Relaxed structures: amorphous Fe75B20W5

A learned potential made each cell by melting and quenching, and DFT then relaxed it at 0 K.

A cell of the glass, with its volume free (20 B, 75 Fe and 5 W atoms), relaxed in r2SCAN:
100
Lattice="10.2432 0 0 0 10.2432 0 0 0 10.2432" pbc="T T T"
B 8.331 0.104 0.177
B 3.146 3.111 0.235
Fe 2.866 7.117 0.161
Fe 7.994 6.706 0.364
Fe 7.192 3.55 0.57
Fe 1.037 3.785 0.782
W 4.204 5.052 1.079
B 9.129 3.228 1.217
Fe 3.602 9.165 1.229
Fe 2.416 1.485 1.326
Fe 10.233 0.364 1.367
B 9.739 7.079 1.37
W 4.928 2.359 1.456
Fe 5.71 7.502 1.452
Fe 1.034 8.329 1.503
Fe 5.905 10.082 1.604
Fe 7.77 1.556 1.731
Fe 1.546 5.941 1.796
Fe 9.255 5.177 1.852
Fe 6.567 5.289 2.032
W 8.446 8.906 1.96
B 3.538 7.053 2.192
B 1.969 10.005 2.318
Fe 0.183 2.351 2.49
B 6.581 3.316 2.558
Fe 2.706 3.381 2.657
B 4.553 8.502 2.965
Fe 4.101 0.389 3.204
Fe 7.688 6.927 3.265
Fe 8.414 3.393 3.403
Fe 10.157 7.127 3.48
Fe 4.835 3.861 3.647
Fe 0.582 4.481 3.609
Fe 6.473 9.063 3.635
Fe 6.229 1.754 3.705
Fe 5.018 6.567 3.728
Fe 0.217 9.829 3.665
Fe 1.942 1.261 3.828
Fe 2.841 5.527 3.75
W 2.458 8.302 3.789
Fe 8.314 0.637 3.884
B 8.893 5.384 3.918
B 8.757 8.652 4.201
Fe 6.829 4.895 4.598
Fe 10.13 2.149 4.836
B 6.506 7.207 4.927
B 3.038 10.157 5.076
Fe 3.974 1.96 5.18
Fe 4.739 8.735 5.293
B 5.889 2.926 5.447
Fe 1.89 3.548 5.494
Fe 1.175 6.187 5.644
Fe 8.553 6.684 5.648
Fe 0.086 8.456 5.649
Fe 6.222 0.593 5.668
Fe 9.491 4.417 5.673
Fe 3.549 6.579 5.831
Fe 7.437 8.817 5.762
Fe 4.42 4.345 5.907
Fe 9.196 0.227 6.041
Fe 7.884 2.457 5.953
Fe 1.551 0.953 6.216
Fe 2.325 8.682 6.457
Fe 3.878 0.323 6.919
Fe 6.697 4.446 6.931
Fe 6.084 6.828 6.886
B 2.634 4.954 6.991
B 4.222 7.851 7.329
Fe 5.55 2.036 7.419
Fe 10.025 2.283 7.426
B 8.809 3.975 7.474
Fe 3.026 2.843 7.601
Fe 0.681 4.655 7.715
Fe 0.21 7.347 7.672
Fe 8.377 8.415 7.812
W 5.853 9.392 7.841
Fe 4.439 5.428 8.031
Fe 8.459 5.936 7.976
Fe 2.433 6.784 8.019
Fe 0.372 9.949 8.042
Fe 8.03 0.572 8.096
B 2.311 0.615 8.189
Fe 7.518 2.934 8.556
B 6.963 7.273 8.746
Fe 3.323 9.047 8.782
B 1.362 8.162 9.24
Fe 1.414 2.165 9.3
Fe 5.017 3.385 9.311
Fe 3.971 1.103 9.433
Fe 2.484 4.747 9.354
Fe 4.993 7.356 9.361
Fe 6.419 5.372 9.484
Fe 9.286 4.275 9.569
Fe 6.427 1.122 9.805
Fe 0.424 6.293 9.86
Fe 9.634 8.626 9.87
Fe 9.272 1.819 9.951
Fe 7.078 8.912 9.984
B 5.068 9.481 9.976
Fe 1.716 9.994 10.116

A cell of the glass, with its volume free (20 B, 75 Fe and 5 W atoms), relaxed in r2SCAN:
100
Lattice="10.2692 0 0 0 10.2692 0 0 0 10.2692" pbc="T T T"
Fe 5.913 0.358 0.11
B 3.669 3.52 0.061
W 6.095 5.876 0.064
Fe 8.182 8.641 0.236
B 4.002 5.238 0.342
Fe 4.064 9.031 0.568
Fe 0.056 9.604 0.669
B 8.669 2.399 0.891
W 0.093 3.883 0.968
Fe 8.608 6.418 0.994
Fe 2.063 7.57 1.147
Fe 4.313 1.743 1.173
B 0.568 6.028 1.172
Fe 7.587 4.179 1.347
Fe 2.225 0.101 1.544
Fe 2.171 2.669 1.722
Fe 4.433 6.729 1.787
Fe 2.614 5.07 1.896
Fe 6.95 1.666 1.988
Fe 6.215 8.348 1.972
Fe 10.044 1.387 2.055
Fe 4.962 3.952 2.094
Fe 10.2 7.804 2.325
Fe 8.346 9.842 2.273
B 3.382 8.54 2.407
B 8.904 3.063 2.523
B 0.334 9.832 2.685
Fe 4.61 10.138 2.695
Fe 9.199 5.223 2.947
Fe 6.395 5.772 2.902
B 3.333 1.39 3.05
B 2.891 7.043 3.184
Fe 1.158 5.997 3.463
W 8.08 7.613 3.476
Fe 0.543 3.296 3.592
Fe 7.186 3.588 3.61
Fe 1.4 1.014 3.834
Fe 1.794 8.851 3.765
Fe 3.038 3.221 3.948
Fe 8.463 1.56 4.032
Fe 5.36 1.848 3.977
Fe 6.564 9.742 4.075
B 5.192 3.922 4.346
Fe 3.901 5.535 4.308
Fe 4.255 8.297 4.265
Fe 9.552 9.657 4.495
B 9.999 5.062 4.806
Fe 6.178 7.085 4.924
Fe 3.491 0.387 5.032
Fe 10.088 7.197 5.034
Fe 7.924 5.377 5.056
Fe 2.295 7.159 5.346
Fe 9.43 3.2 5.543
W 1.607 4.576 5.747
Fe 7.578 0.428 5.931
Fe 6.903 2.954 5.85
B 4.377 7.005 5.915
Fe 1.354 2.015 6.018
Fe 4.034 3.142 6.051
Fe 8.025 8.067 6.121
Fe 5.541 5.087 6.15
Fe 5.529 9.015 6.22
Fe 1.112 9.724 6.352
Fe 5.345 1.11 6.528
B 9.266 9.597 6.53
B 7.311 6.265 6.792
Fe 9.487 5.521 6.879
Fe 3.265 8.478 7.034
Fe 3.266 5.864 7.21
Fe 9.336 1.287 7.275
B 8.521 3.291 7.303
Fe 3.038 0.868 7.414
B 5.592 3.274 7.475
Fe 1.007 7.258 7.561
Fe 5.63 7.058 7.725
B 1.229 5.163 7.839
B 1.039 1.024 8.044
Fe 2.654 3.511 7.989
Fe 7.112 4.622 7.967
Fe 7.004 1.812 8.148
Fe 0.348 3.244 8.074
Fe 7.34 9.532 8.101
Fe 4.754 9.662 8.447
Fe 9.776 9.419 8.487
Fe 8.138 7.022 8.632
Fe 4.639 4.635 8.692
Fe 4.565 2.06 8.812
W 1.971 9.436 9.162
Fe 8.597 3.185 9.32
Fe 9.943 5.372 9.258
Fe 3.611 7.158 9.333
Fe 2.259 1.991 9.688
B 8.02 5.071 9.776
Fe 2.036 5.169 9.783
Fe 6 8.157 9.845
B 3.65 0.502 9.865
Fe 0.073 1.458 9.86
Fe 0.226 7.505 9.889
Fe 8.166 0.731 10.044
Fe 6.136 3.097 10.155

A cell of the glass, with its volume free (20 B, 75 Fe and 5 W atoms), relaxed in r2SCAN:
100
Lattice="10.2491 0 0 0 10.2491 0 0 0 10.2491" pbc="T T T"
Fe 6.665 0.748 0.113
Fe 6.566 3.995 0.293
Fe 4.421 5.816 0.418
Fe 7.788 6.302 0.432
Fe 5.793 8.235 0.387
Fe 1.813 9.456 0.378
Fe 4.64 2.115 0.458
B 3.24 3.863 0.51
Fe 9.905 4.853 0.55
Fe 8.722 2.74 0.733
B 1.389 3.545 0.834
Fe 10.051 7.285 0.776
B 2.987 0.728 1.065
Fe 0.614 1.681 1.635
Fe 3.613 8.013 1.608
B 6.729 9.553 1.608
Fe 2.257 5.247 1.786
Fe 4.807 0.102 1.907
Fe 8.351 0.632 1.934
Fe 10.141 9.414 1.874
Fe 2.861 2.514 2.093
Fe 4.823 4.04 2.136
Fe 8.037 8.081 2.136
Fe 6.585 2.218 2.165
Fe 6.542 6.005 2.449
Fe 8.02 4.203 2.495
Fe 1.501 7.476 2.551
B 9.017 2.467 2.805
Fe 9.519 6.07 2.778
Fe 0.597 3.718 3.049
W 2.177 10.098 3.015
Fe 5.535 8.084 3.108
Fe 4.084 6.051 3.245
B 8.665 9.6 3.475
Fe 4.674 1.814 3.636
Fe 6.623 10.114 3.591
B 1.674 1.942 3.704
B 3.22 7.948 3.753
Fe 9.978 1.044 3.906
Fe 2.868 3.812 4.121
Fe 10.224 8.518 4.145
B 7.912 5.474 4.184
Fe 7.677 1.931 4.355
Fe 6.142 3.961 4.361
Fe 7.899 7.603 4.415
Fe 4.298 9.621 4.354
Fe 2.057 6.173 4.55
Fe 9.128 3.798 4.767
Fe 6.054 6.3 4.843
B 0.962 4.514 5.106
B 4.223 5.131 5.111
Fe 2.903 1.034 5.192
Fe 9.913 6.136 5.164
B 6.04 8.72 5.247
Fe 1.985 8.541 5.412
W 8.127 9.845 5.639
Fe 5.808 0.996 5.735
Fe 0.523 0.184 5.847
Fe 1.277 2.652 5.78
Fe 4.42 3.025 5.92
W 4.132 7.325 5.855
Fe 7.909 5.508 6.33
Fe 9.604 8.027 6.509
Fe 9.339 2.01 6.57
Fe 7.156 3.212 6.568
Fe 2.682 4.726 6.586
Fe 5.401 5.096 6.831
Fe 4.409 9.714 6.843
B 2.388 10.057 6.801
Fe 7 7.667 6.862
B 7.455 1.154 7.059
Fe 0.136 4.539 7.203
B 0.982 9.036 7.248
Fe 1.327 6.738 7.34
Fe 3.345 1.586 7.508
B 1.95 3.078 7.899
Fe 9.087 10.128 7.956
Fe 6.639 9.743 8.149
Fe 1.207 0.736 8.227
Fe 5.618 1.715 8.194
Fe 2.713 8.538 8.189
Fe 3.557 6.191 8.347
Fe 5.136 7.819 8.294
B 6.447 3.697 8.441
Fe 8.807 6.851 8.452
W 4.199 3.786 8.709
Fe 7.92 2.067 8.821
Fe 8.494 4.408 8.754
Fe 6.328 5.795 8.843
B 7.055 7.747 9.038
Fe 0.286 8.437 9.047
B 0.303 6.071 9.102
Fe 0.169 2.797 9.19
Fe 1.817 4.661 9.289
W 4.144 10.132 9.528
B 3.83 7.808 9.82
Fe 2.329 2.096 9.854
Fe 9.826 0.581 10.078
Fe 1.977 6.912 10.148
Fe 8.191 9.009 10.159

A cell of the glass, with its volume free (20 B, 75 Fe and 5 W atoms), relaxed in r2SCAN:
100
Lattice="10.2534 0 0 0 10.2534 0 0 0 10.2534" pbc="T T T"
Fe 2.272 2.631 0.049
Fe 9.104 0.027 0.174
Fe 3.819 6.654 0.164
B 8.84 4.502 0.339
B 4.166 4.585 0.296
B 0.834 0.839 0.4
Fe 6.413 3.727 0.406
Fe 2.006 4.835 0.946
Fe 0.027 2.799 1.026
Fe 10.057 6.109 0.977
Fe 3.427 8.888 0.991
Fe 6.61 9.606 0.992
B 5.435 5.495 1.084
Fe 7.465 6.04 1.211
Fe 1.077 8.788 1.235
Fe 5.013 1.218 1.36
Fe 7.797 1.651 1.49
B 1.988 6.854 1.483
Fe 2.49 0.907 1.656
Fe 5.524 7.54 1.656
Fe 9.05 8.246 1.73
Fe 4.243 3.367 1.934
Fe 8.369 3.966 2.192
Fe 0.015 0.546 2.267
B 6.339 2.809 2.31
B 8.27 10.033 2.318
Fe 3.761 5.668 2.351
B 0.617 7.317 2.638
Fe 1.961 3.17 2.796
B 0.057 4.342 2.883
B 2.014 9.604 2.916
Fe 6.277 4.88 3.047
Fe 1.5 5.631 3.185
Fe 7.235 8.31 3.244
Fe 4.369 9.574 3.15
Fe 6.461 0.523 3.301
B 3.53 1.646 3.32
Fe 2.816 7.71 3.26
Fe 9.052 6.352 3.362
Fe 9.887 2.494 3.556
Fe 0.112 8.921 3.749
Fe 5.167 2.532 3.951
Fe 7.604 2.607 3.991
Fe 5.142 6.946 3.975
W 1.564 1.027 4.263
Fe 8.637 0.372 4.392
Fe 3.985 4.618 4.492
Fe 8.869 4.416 4.791
Fe 0.64 6.961 4.981
B 4.177 8.413 5.037
Fe 7.214 6.491 5.078
Fe 2.228 9.073 5.125
W 1.207 4.234 5.181
Fe 4.345 0.473 5.273
Fe 6.216 8.997 5.323
Fe 3.003 2.587 5.424
Fe 6.4 4.308 5.474
Fe 2.95 6.637 5.545
Fe 8.752 8.257 5.473
Fe 6.584 1.385 5.787
Fe 10.189 2.196 5.982
B 5.025 2.842 5.974
B 8.022 2.887 6.046
Fe 0.046 10.037 6.124
B 7.884 9.964 6.313
Fe 5.195 6.749 6.438
Fe 9.09 6.082 6.479
Fe 2.176 0.609 6.896
Fe 3.978 4.473 6.912
Fe 3.884 8.98 7.087
B 6.87 5.52 7.159
Fe 1.287 8.122 7.183
Fe 1.324 5.583 7.293
Fe 4.406 1.56 7.43
Fe 9.277 3.877 7.398
Fe 8.291 1.371 7.527
Fe 7.165 7.667 7.54
Fe 6.131 10.03 7.539
Fe 1.887 3.137 7.556
W 6.504 3.296 7.805
Fe 3.429 6.769 7.974
W 9.155 9.21 8.076
Fe 9.822 6.779 8.553
B 2.634 1.498 8.656
W 0.245 1.602 8.658
Fe 2.874 4.741 9.001
Fe 7.966 5.364 8.976
Fe 5.495 5.507 8.987
B 3.25 8.416 9.159
B 7.233 9.495 9.225
Fe 1.526 9.664 9.17
Fe 5.372 8.332 9.303
Fe 4.007 0.157 9.384
Fe 4.455 2.85 9.377
Fe 0.369 4.408 9.355
Fe 6.43 1.175 9.507
Fe 8.428 2.768 9.621
Fe 1.619 7.016 9.645
Fe 7.948 7.715 9.934
B 10.023 8.26 10.017
